Relaxed surfaces of Ag2AlTe3 (Cc)

Miller indices refer to the conventional cell with roughly a = 7.6 Å, b = 13.2 Å, c = 7.6 Å, beta = 109.5°. A slab's termination, or an adsorbate's site, needn't be the most stable one. Unless it was free, the lattice is the bulk crystal's, which may come from another functional.

A (110) slab (8 Ag, 4 Al and 12 Te atoms), relaxed in r2SCAN with the first 8 atoms held:
24
Lattice="7.5564 0 0 1.2393 7.652 0 0 0 26.4032" pbc="T T F"
Ag 7.534 4.213 11.483
Te 1.201 6.672 11.707
Ag 3.777 6.238 12.521
Te 3.74 1.034 12.798
Ag 6.316 0.591 13.606
Te 7.479 3.041 13.984
Ag 2.517 2.568 14.733
Te 3.857 4.994 15.044
Te 2.186 6.914 7.157
Ag 1.864 4.612 8.377
Te 4.976 0.807 8.548
Ag 4.355 6.335 8.699
Al 7.426 0.195 9.319
Te 1.274 2.464 9.811
Al 3.832 2.152 10.459
Te 4.928 4.541 10.663
Al 6.331 4.498 15.812
Te 7.762 6.711 16.13
Al 2.756 6.355 16.98
Te 2.27 1.176 17.218
Ag 4.987 1.001 17.258
Te 5.991 3.383 18.217
Ag 1.329 3.481 18.424
Te 3.589 4.944 19.114

A (110) slab (16 Ag, 8 Al and 24 Te atoms), relaxed in r2SCAN with the first 18 atoms held:
48
Lattice="7.7517 0 0 -2.4161 14.9183 0 0 0 27.2113" pbc="T T F"
Ag 4.155 0.695 11.483
Ag 2.947 8.154 11.483
Te 5.57 7.34 11.707
Te 4.362 14.799 11.707
Ag 5.553 4.728 12.521
Ag 4.345 12.187 12.521
Te 0.411 3.932 12.798
Te -0.797 11.392 12.798
Ag 0.385 1.319 13.606
Ag -0.823 8.778 13.606
Te 2.989 0.563 13.984
Te 1.781 8.022 13.984
Ag 1.729 5.385 14.733
Ag 0.521 12.844 14.733
Te 4.339 4.45 15.044
Te 3.131 11.909 15.044
Al 4.241 1.909 15.845
Al 3.033 9.368 15.845
Te 4.659 13.757 7.24
Te 5.147 6.351 7.793
Te 0.458 2.616 8.547
Te -0.676 10.003 8.48
Ag 4.732 11.376 8.682
Ag 5.904 4.029 8.793
Ag 2.548 13.128 8.753
Al 0.161 0.105 9.33
Al -0.932 7.503 9.396
Te 1.59 6.616 9.555
Te 0.222 14.029 9.804
Al 1.536 4.117 10.432
Al 0.288 11.443 10.439
Te 4.061 3.319 10.71
Te 2.858 10.8 10.653
Te 6.706 0.968 15.943
Te 5.442 8.272 16.057
Al 5.489 5.738 16.985
Al 4.294 13.435 16.973
Te 0.257 5.18 17.126
Te -0.935 12.725 17.098
Ag 0.769 2.514 17.239
Ag -0.592 10.035 17.217
Te 1.789 9.055 18.134
Te 3.217 2.071 18.291
Ag 2.368 6.415 18.392
Ag 1.046 13.917 18.431
Ag 2.76 11.324 19.03
Te 4.263 4.698 19.133
Te 3.521 13.791 19.438

A (021) slab (12 Ag, 6 Al and 18 Te atoms), relaxed in r2SCAN with the first 14 atoms held:
36
Lattice="7.6935 0 0 1.4123 9.8216 0 0 0 28.909" pbc="T T F"
Te 7.7 3.966 11.906
Ag 3.848 7.345 12.102
Ag 1.273 1.685 12.893
Te 6.483 7.987 12.852
Te 3.902 2.184 13.582
Al 7.791 5.864 13.775
Te 2.588 6.392 14.343
Al 5.161 0.147 14.633
Te 7.652 0.745 15.125
Ag 3.903 4.222 15.417
Te 6.531 4.94 15.873
Ag 2.631 8.388 16.213
Te 5.266 9.176 16.807
Ag 7.695 2.734 17.003
Te 1.209 2.885 7.928
Te 8.045 6.848 8.279
Ag 6.332 3.452 8.851
Te 4.892 1.01 9.026
Ag 5.71 6.265 9.325
Al 2.397 1.233 9.526
Al 1.26 4.866 9.675
Ag 7.528 8.634 10.337
Te 3.717 5.09 10.566
Te 2.484 9.474 11.019
Ag 5.155 2.712 11.248
Te 2.655 3.367 17.59
Ag 6.43 6.802 17.938
Te 1.478 7.176 18.515
Al 3.951 1.339 18.6
Te 6.419 1.744 19.253
Al 2.923 5.173 19.494
Ag 2.051 9.572 19.6
Ag 7.031 4.231 20.259
Te 5.164 6.176 20.3
Te 2.625 1.056 20.92
Te 1.775 3.707 21.444
